Relaxed structures: Fm-3m CeO2(110) on Ibam SiS2(010)

3 cells of CeO2(110) on 2 of SiS2(010), with [001] along [001]; the film is strained by +1.9% and −3.0% in the plane and +1.3% along its normal. The learned potential PET-MAD placed the film on the substrate, for up to three pairs of terminations. DFT then relaxed up to 6 Å on each side of the interface, with the rest of the substrate held and the rest of the film rigid, and the same atoms of each slab alone.

The interface (30 Ce, 60 O, 32 S and 16 Si atoms), relaxed in r2SCAN+rVV10:
138
Lattice="5.5245 0 0 0 11.1591 0 0 0 50.4" pbc="T T F"
S 2.76 1.646 6.728
S 5.522 3.941 6.732
S 2.76 7.226 6.728
S 5.522 9.521 6.732
Si 1.379 2.792 7.881
Si 4.141 2.793 7.882
Si 1.379 8.371 7.881
Si 4.141 8.373 7.882
S 5.522 1.631 9.018
S 2.759 3.947 9.023
S 5.522 7.211 9.018
S 2.759 9.527 9.023
S 2.762 1.167 11.592
S 0 4.412 11.592
S 2.762 6.747 11.592
S 0 9.992 11.592
Si 1.381 0 12.72
Si 4.143 0 12.72
Si 1.381 5.58 12.72
Si 4.143 5.58 12.72
S 0 1.167 13.848
S 2.762 4.412 13.848
S 0 6.747 13.848
S 2.762 9.992 13.848
S 2.762 1.623 16.338
S 0 3.957 16.338
S 2.762 7.202 16.338
S 0 9.537 16.338
Si 1.381 2.79 17.467
Si 4.143 2.79 17.467
Si 1.381 8.369 17.467
Si 4.143 8.369 17.467
S 0 1.623 18.595
S 2.762 3.957 18.595
S 0 7.202 18.595
S 2.762 9.537 18.595
S 2.76 6.743 20.974
S 5.52 10.025 21.012
S 2.757 1.186 21.166
S 5.523 4.419 21.295
Si 1.391 11.094 22.225
Si 4.123 11.093 22.224
Si 1.399 5.716 22.255
Si 4.121 5.716 22.255
S 5.523 7.046 23.191
S 2.757 9.891 23.333
S 5.519 0.986 23.46
S 2.76 4.783 23.586
O 1.304 1.358 26.294
O 4.195 1.358 26.294
O 1.297 5.062 26.271
O 4.203 5.063 26.273
O 1.297 8.791 26.255
O 4.202 8.791 26.255
Ce 5.511 3.205 26.428
Ce 5.511 6.933 26.407
Ce 5.511 10.65 26.407
Ce 2.748 1.349 28.111
Ce 2.748 5.073 28.104
Ce 2.748 8.79 28.095
O 1.357 3.216 28.203
O 4.14 3.215 28.203
O 1.361 6.933 28.191
O 4.136 6.933 28.191
O 1.357 10.642 28.192
O 4.139 10.642 28.191
O 1.37 1.349 30.128
O 4.124 1.349 30.128
O 1.37 5.074 30.129
O 4.124 5.073 30.129
O 1.37 8.789 30.128
O 4.124 8.789 30.128
Ce 5.509 3.212 30.164
Ce 5.509 6.932 30.16
Ce 5.509 10.647 30.159
Ce 2.746 1.352 32.069
O 1.359 3.211 32.069
O 4.133 3.21 32.069
Ce 2.746 5.071 32.069
O 1.359 6.931 32.069
O 4.133 6.93 32.069
Ce 2.746 8.791 32.069
O 4.133 10.65 32.069
O 1.359 10.651 32.069
O 1.371 1.351 34.012
O 4.121 1.352 34.011
Ce 5.509 3.211 34.011
O 1.371 5.07 34.012
O 4.121 5.071 34.011
Ce 5.509 6.931 34.011
O 1.371 8.79 34.012
O 4.121 8.791 34.011
Ce 5.509 10.651 34.011
Ce 2.746 1.352 35.954
O 1.359 3.211 35.954
O 4.133 3.21 35.955
Ce 2.746 5.071 35.954
O 1.359 6.931 35.954
O 4.133 6.93 35.955
Ce 2.746 8.791 35.954
O 4.133 10.65 35.955
O 1.359 10.651 35.954
O 1.371 1.351 37.897
O 4.121 1.352 37.897
Ce 5.509 3.211 37.897
O 1.371 5.07 37.897
O 4.121 5.071 37.897
Ce 5.509 6.931 37.897
O 1.371 8.79 37.897
O 4.121 8.791 37.897
Ce 5.509 10.651 37.897
Ce 2.746 1.355 39.783
O 1.362 3.211 39.832
O 4.133 3.21 39.833
Ce 2.746 5.074 39.783
O 1.362 6.931 39.832
O 4.133 6.93 39.833
Ce 2.746 8.794 39.783
O 4.133 10.649 39.833
O 1.362 10.65 39.832
O 4.108 1.35 41.762
O 1.367 1.35 41.766
O 1.367 5.07 41.766
O 4.108 5.07 41.762
O 1.367 8.79 41.766
O 4.108 8.789 41.762
Ce 5.505 3.213 41.87
Ce 5.505 6.932 41.87
Ce 5.505 10.652 41.87
Ce 2.745 1.356 43.539
Ce 2.745 5.076 43.539
Ce 2.745 8.796 43.539
O 1.441 3.213 43.682
O 4.058 3.208 43.677
O 1.441 6.933 43.682
O 4.058 6.928 43.677
O 4.058 10.647 43.677
O 1.441 10.652 43.682

The strained slab of Fm-3m CeO2(110) alone (30 Ce and 60 O atoms), relaxed in r2SCAN+rVV10:
90
Lattice="5.5245 0 0 0 11.1591 0 0 0 30.72" pbc="T T F"
O 1.301 1.354 6.649
O 4.208 1.355 6.65
O 1.301 5.074 6.649
O 4.208 5.075 6.65
O 1.301 8.794 6.649
O 4.208 8.794 6.65
Ce 5.517 3.216 6.795
Ce 5.517 6.936 6.795
Ce 5.517 10.656 6.795
Ce 2.755 1.355 8.475
Ce 2.755 5.074 8.475
Ce 2.755 8.794 8.475
O 1.363 3.215 8.57
O 4.146 3.215 8.57
O 1.363 6.934 8.57
O 4.146 6.935 8.57
O 1.363 10.654 8.57
O 4.146 10.654 8.57
O 1.377 1.356 10.505
O 4.131 1.356 10.505
Ce 5.517 3.216 10.536
O 1.377 5.076 10.505
O 4.131 5.076 10.505
Ce 5.517 6.935 10.536
O 1.377 8.795 10.505
O 4.131 8.795 10.505
Ce 5.517 10.655 10.536
Ce 2.755 1.356 12.445
O 1.368 3.216 12.445
O 4.142 3.215 12.445
Ce 2.755 5.076 12.445
O 1.368 6.936 12.445
O 4.142 6.935 12.445
Ce 2.755 8.796 12.445
O 1.368 10.656 12.445
O 4.142 10.655 12.445
O 1.38 1.355 14.388
O 4.13 1.356 14.387
Ce 5.518 3.216 14.387
O 1.38 5.075 14.388
O 4.13 5.076 14.387
Ce 5.518 6.936 14.387
O 1.38 8.795 14.388
O 4.13 8.796 14.387
Ce 5.518 10.656 14.387
Ce 2.755 1.356 16.33
O 1.368 3.216 16.33
O 4.142 3.215 16.331
Ce 2.755 5.076 16.33
O 1.368 6.936 16.33
O 4.142 6.935 16.331
Ce 2.755 8.796 16.33
O 1.368 10.656 16.33
O 4.142 10.655 16.331
O 1.38 1.355 18.273
O 4.13 1.356 18.273
Ce 5.518 3.216 18.273
O 1.38 5.075 18.273
O 4.13 5.076 18.273
Ce 5.518 6.936 18.273
O 1.38 8.795 18.273
O 4.13 8.796 18.273
Ce 5.518 10.656 18.273
Ce 2.755 1.359 20.159
O 1.371 3.216 20.208
O 4.143 3.215 20.208
Ce 2.755 5.079 20.159
O 1.371 6.935 20.208
O 4.143 6.934 20.208
Ce 2.755 8.799 20.159
O 1.371 10.655 20.208
O 4.143 10.654 20.208
O 1.376 1.355 22.142
O 4.117 1.355 22.138
O 1.376 5.075 22.142
O 4.117 5.074 22.138
O 1.376 8.794 22.142
O 4.117 8.794 22.138
Ce 5.514 3.217 22.246
Ce 5.514 6.937 22.246
Ce 5.514 10.657 22.246
Ce 2.754 1.361 23.915
Ce 2.754 5.081 23.915
Ce 2.754 8.8 23.915
O 1.45 3.218 24.058
O 4.067 3.213 24.053
O 1.45 6.937 24.058
O 4.067 6.932 24.053
O 1.45 10.657 24.058
O 4.067 10.652 24.053
